Relaxed structures: P212121 BaGeO3(001) on P-4m2 InGaAs2(001) [zincblende (100)]

4 cells of BaGeO3(001) on 6 of InGaAs2(001), with [010] along [110]; the film is strained by +2.4% and −4.7% in the plane and +1.1% along its normal. The learned potential PET-MAD placed the film on the substrate, for up to three pairs of terminations. DFT then relaxed up to 6 Å on each side of the interface, with the rest of the substrate held and the rest of the film rigid, and the same atoms of each slab alone.

The strained slab of P212121 BaGeO3(001) alone (24 Ba, 24 Ge and 72 O atoms), relaxed in r2SCAN+rVV10:
120
Lattice="4.1287 4.1287 0 -12.3861 12.3861 0 0 0 30.72" pbc="T T F"
O 2.647 4.684 6.713
O -0.45 7.78 6.713
O -3.546 10.877 6.713
O -6.643 13.973 6.713
Ba 0.054 5.117 7.151
Ba -3.043 8.214 7.151
Ba -6.139 11.31 7.15
Ba -9.236 14.407 7.151
O 0.6 2.624 7.687
O -2.497 5.72 7.686
O -5.593 8.816 7.687
O -8.69 11.913 7.686
Ge -0.423 1.248 7.862
Ge -3.52 4.344 7.861
Ge -6.616 7.44 7.862
Ge -9.713 10.537 7.861
O -2.314 3.019 8.227
O -5.41 6.115 8.226
O -8.507 9.212 8.227
O -11.603 12.309 8.227
O -1.041 1.189 9.575
O -4.137 4.286 9.575
O -7.234 7.383 9.575
O -10.33 10.479 9.575
Ge 1.709 6.446 9.879
Ge -1.388 9.543 9.879
Ge -4.484 12.639 9.879
Ge -7.581 15.736 9.879
O 0.317 5.419 9.957
O -2.78 8.515 9.957
O -5.876 11.612 9.957
O -8.972 14.708 9.957
Ba 0.952 2.897 10.697
Ba -2.144 5.993 10.697
Ba -5.241 9.09 10.697
Ba -8.338 12.186 10.697
O -1.864 3.287 11.194
O -4.961 6.383 11.194
O -8.057 9.48 11.194
O -11.154 12.576 11.194
O 1.675 3.872 13.057
O -1.421 6.969 13.057
O -4.518 10.065 13.057
O -7.614 13.162 13.057
Ba 1.319 6.656 13.54
Ba -1.778 9.753 13.54
Ba -4.874 12.849 13.54
Ba -7.971 15.946 13.54
O -0.295 1.873 14.218
O -3.392 4.97 14.218
O -6.488 8.066 14.218
O -9.585 11.163 14.218
Ge 0.713 3.268 14.357
Ge -2.384 6.365 14.357
Ge -5.48 9.461 14.357
Ge -8.577 12.558 14.357
O -0.438 4.628 14.696
O -3.534 7.725 14.696
O -6.631 10.821 14.696
O -9.727 13.918 14.696
O 1.407 3.381 16.021
O -1.69 6.478 16.021
O -4.786 9.574 16.021
O -7.883 12.671 16.021
Ge -0.34 5.32 16.361
Ge -3.437 8.416 16.361
Ge -6.533 11.513 16.361
Ge -9.63 14.609 16.361
O 1.032 6.358 16.507
O -2.065 9.454 16.507
O -5.161 12.551 16.507
O -8.258 15.647 16.507
Ba -0.639 1.627 17.174
Ba -3.736 4.723 17.174
Ba -6.832 7.82 17.174
Ba -9.929 10.916 17.174
O -0.916 4.33 17.653
O -4.012 7.426 17.653
O -7.109 10.523 17.653
O -10.205 13.619 17.653
O 2.733 4.812 19.524
O -0.364 7.909 19.524
O -3.461 11.006 19.524
O -6.557 14.102 19.524
Ba 0.021 5.083 20.022
Ba -3.076 8.18 20.022
Ba -6.172 11.276 20.022
Ba -9.269 14.373 20.022
Ge -0.429 1.229 20.844
O 0.6 2.621 20.758
Ge -3.525 4.325 20.844
O -2.497 5.717 20.758
Ge -6.622 7.422 20.844
O -5.593 8.814 20.758
Ge -9.718 10.518 20.844
O -8.69 11.91 20.758
O -2.397 2.946 21.138
O -5.493 6.043 21.138
O -8.59 9.139 21.138
O -11.686 12.236 21.138
O -1.125 1.126 22.497
O -4.221 4.223 22.497
O -7.318 7.319 22.497
O -10.414 10.416 22.497
Ge 1.686 6.47 22.858
Ge -1.41 9.567 22.858
Ge -4.507 12.663 22.858
Ge -7.604 15.76 22.858
O 0.311 5.449 23.044
O -2.786 8.546 23.044
O -5.882 11.642 23.044
O -8.979 14.739 23.044
Ba 0.912 2.891 23.577
Ba -2.185 5.987 23.577
Ba -5.281 9.084 23.577
Ba -8.378 12.181 23.577
O -1.74 3.41 23.991
O -4.837 6.506 23.991
O -7.933 9.603 23.991
O -11.03 12.699 23.991

The interface (48 As, 24 Ba, 24 Ga, 24 Ge, 24 In and 72 O atoms), relaxed in r2SCAN+rVV10:
216
Lattice="4.1287 4.1287 0 -12.3861 12.3861 0 0 0 56" pbc="T T F"
In 0 0.005 7.47
In -4.129 4.133 7.47
In -8.258 8.262 7.47
As 0.001 2.473 7.719
As 0.002 5.793 7.721
As -4.128 6.602 7.719
As -4.127 9.921 7.721
As -8.257 10.73 7.719
As -8.255 14.05 7.721
Ga -2.065 2.064 9.17
Ga 2.063 2.063 9.171
Ga -2.065 6.191 9.171
Ga -10.322 10.321 9.17
Ga -6.194 10.32 9.171
Ga -2.065 10.321 9.17
As -2.076 4.127 10.568
As 2.077 4.128 10.567
As -6.205 8.255 10.568
As -2.051 8.256 10.567
As -10.333 12.384 10.568
As -6.18 12.385 10.567
In 0 0 12.165
In -4.129 4.129 12.165
In 0 4.129 12.165
In -8.257 8.257 12.165
In -4.129 8.257 12.165
In -8.257 12.386 12.165
As 0 2.064 13.767
As -4.129 6.193 13.767
As 0 6.193 13.767
As -8.257 10.322 13.767
As -4.129 10.322 13.767
As -8.257 14.45 13.767
Ga -2.064 2.064 15.13
Ga 2.064 2.064 15.13
Ga -6.193 6.193 15.13
Ga -2.064 6.193 15.13
Ga -10.322 10.322 15.13
Ga -6.193 10.322 15.13
As -2.064 4.129 16.492
As 2.064 4.129 16.492
As -6.193 8.257 16.492
As -2.064 8.257 16.492
As -10.322 12.386 16.492
As -6.193 12.386 16.492
In 0 0 18.094
In -4.129 4.129 18.094
In 0 4.129 18.094
In -8.257 8.257 18.094
In -4.129 8.257 18.094
In -8.257 12.386 18.094
As 0 2.064 19.696
As -4.129 6.193 19.696
As 0 6.193 19.696
As -8.257 10.322 19.696
As -4.129 10.322 19.696
As -8.257 14.45 19.696
Ga -2.064 2.064 21.059
Ga 2.064 2.064 21.059
Ga -6.193 6.193 21.059
Ga -2.064 6.193 21.059
Ga -10.322 10.322 21.059
Ga -6.193 10.322 21.059
As -2.064 4.129 22.421
As 2.064 4.129 22.421
As -6.193 8.257 22.421
As -2.064 8.257 22.421
As -10.322 12.386 22.421
As -6.193 12.386 22.421
In 0 0 24.023
In -4.129 4.129 24.023
In 0 4.129 24.023
In -8.257 8.257 24.023
In -4.129 8.257 24.023
In -8.257 12.386 24.023
As 0.01 2.084 25.592
As -8.266 10.343 25.594
As -4.141 10.302 25.598
As -8.235 14.435 25.595
As -4.088 6.194 25.658
As -0.013 6.184 25.664
Ga 2.091 2.106 26.938
Ga -2.039 2.047 26.993
Ga -6.213 10.33 26.955
Ga -2.065 10.285 26.96
Ga -6.182 14.434 26.973
Ga -2.049 6.17 27.131
As -6.666 8.227 28.27
As -10.691 12.42 28.276
As 2.53 4.136 28.43
As -5.861 12.389 28.448
As -2.301 4.029 28.493
As -1.835 8.329 28.559
In -8.306 12.367 29.038
In -4.321 8.533 29.111
In 0.16 3.774 29.173
O 0.47 2.648 31.077
O -5.276 8.745 31.104
O -8.623 11.752 31.101
O -2.597 5.532 31.398
Ba -8.175 8.954 31.426
Ba -11.473 12.098 31.503
Ba -5.122 5.811 31.595
Ba -2.233 2.818 31.7
O -6.599 13.788 32.151
Ge 1.557 3.145 32.348
O 2.617 4.499 32.34
Ge -7.582 12.394 32.337
O -0.492 7.584 32.432
O -3.439 10.745 32.393
Ge -1.524 6.206 32.526
Ge -4.421 9.333 32.485
O -9.714 14.114 32.577
O -6.467 11.022 32.685
O -0.297 4.877 32.792
O -3.302 7.973 32.858
O 0.89 2.926 34.01
O -8.328 12.355 33.962
O -5.247 9.201 34.071
O -2.115 6.103 34.244
Ge -9.745 13.45 34.272
Ge -0.409 4.127 34.423
Ge -6.617 10.35 34.359
O -11.094 12.38 34.396
O -1.816 3.137 34.544
Ge -3.489 7.248 34.497
O -8.011 9.348 34.458
O -4.886 6.247 34.573
Ba 2.981 4.745 35.209
Ba -3.21 10.982 35.24
Ba -6.323 14.054 35.189
Ba -0.126 7.853 35.269
O -9.18 14.406 35.595
O 0.233 5.067 35.717
O -6.069 11.344 35.657
O -2.947 8.284 35.763
O -0.426 1.641 37.575
O -3.523 4.738 37.575
O -6.619 7.834 37.575
O -9.716 10.931 37.575
Ba -0.782 4.426 38.057
Ba -3.879 7.522 38.057
Ba -6.975 10.618 38.057
Ba -10.072 13.715 38.057
O 1.732 3.771 38.736
O -1.364 6.867 38.736
O -4.461 9.964 38.736
O -7.557 13.06 38.736
Ge 2.74 5.166 38.875
Ge -0.356 8.262 38.875
Ge -3.453 11.359 38.875
Ge -6.549 14.455 38.875
O 1.59 6.526 39.213
O -1.507 9.623 39.213
O -4.603 12.719 39.213
O -7.7 15.816 39.213
O -0.695 1.15 40.538
O -3.791 4.247 40.538
O -6.888 7.343 40.538
O -9.984 10.44 40.538
Ge -2.441 3.089 40.878
Ge -5.538 6.186 40.878
Ge -8.634 9.282 40.878
Ge -11.731 12.379 40.878
O -1.069 4.127 41.025
O -4.166 7.223 41.025
O -7.262 10.32 41.025
O -10.359 13.416 41.025
Ba 1.388 3.525 41.691
Ba -1.708 6.621 41.691
Ba -4.805 9.717 41.691
Ba -7.901 12.814 41.691
O 1.112 6.227 42.171
O -1.985 9.324 42.171
O -5.081 12.42 42.171
O -8.178 15.517 42.171
O 0.631 2.582 44.041
O -2.465 5.678 44.041
O -5.562 8.775 44.041
O -8.658 11.871 44.041
Ba -2.08 2.852 44.539
Ba -5.177 5.949 44.539
Ba -8.273 9.045 44.539
Ba -11.37 12.142 44.539
O 2.627 4.519 45.275
O -0.469 7.615 45.275
O -3.566 10.712 45.275
O -6.662 13.808 45.275
Ge 1.599 3.127 45.361
Ge -1.498 6.223 45.361
Ge -4.594 9.32 45.361
Ge -7.691 12.416 45.361
O -0.369 4.844 45.656
O -3.466 7.94 45.656
O -6.562 11.037 45.656
O -9.659 14.133 45.656
O 0.903 3.024 47.014
O -2.194 6.12 47.014
O -5.29 9.217 47.014
O -8.387 12.313 47.014
Ge -0.415 4.239 47.375
Ge -3.512 7.336 47.375
Ge -6.608 10.432 47.375
Ge -9.705 13.529 47.375
O -1.79 3.218 47.561
O -4.887 6.315 47.561
O -7.984 9.412 47.561
O -11.08 12.508 47.561
Ba 2.939 4.789 48.094
Ba -0.157 7.885 48.094
Ba -3.254 10.982 48.094
Ba -6.35 14.078 48.094
O 0.287 5.308 48.508
O -2.809 8.404 48.508
O -5.906 11.501 48.508
O -9.002 14.597 48.508
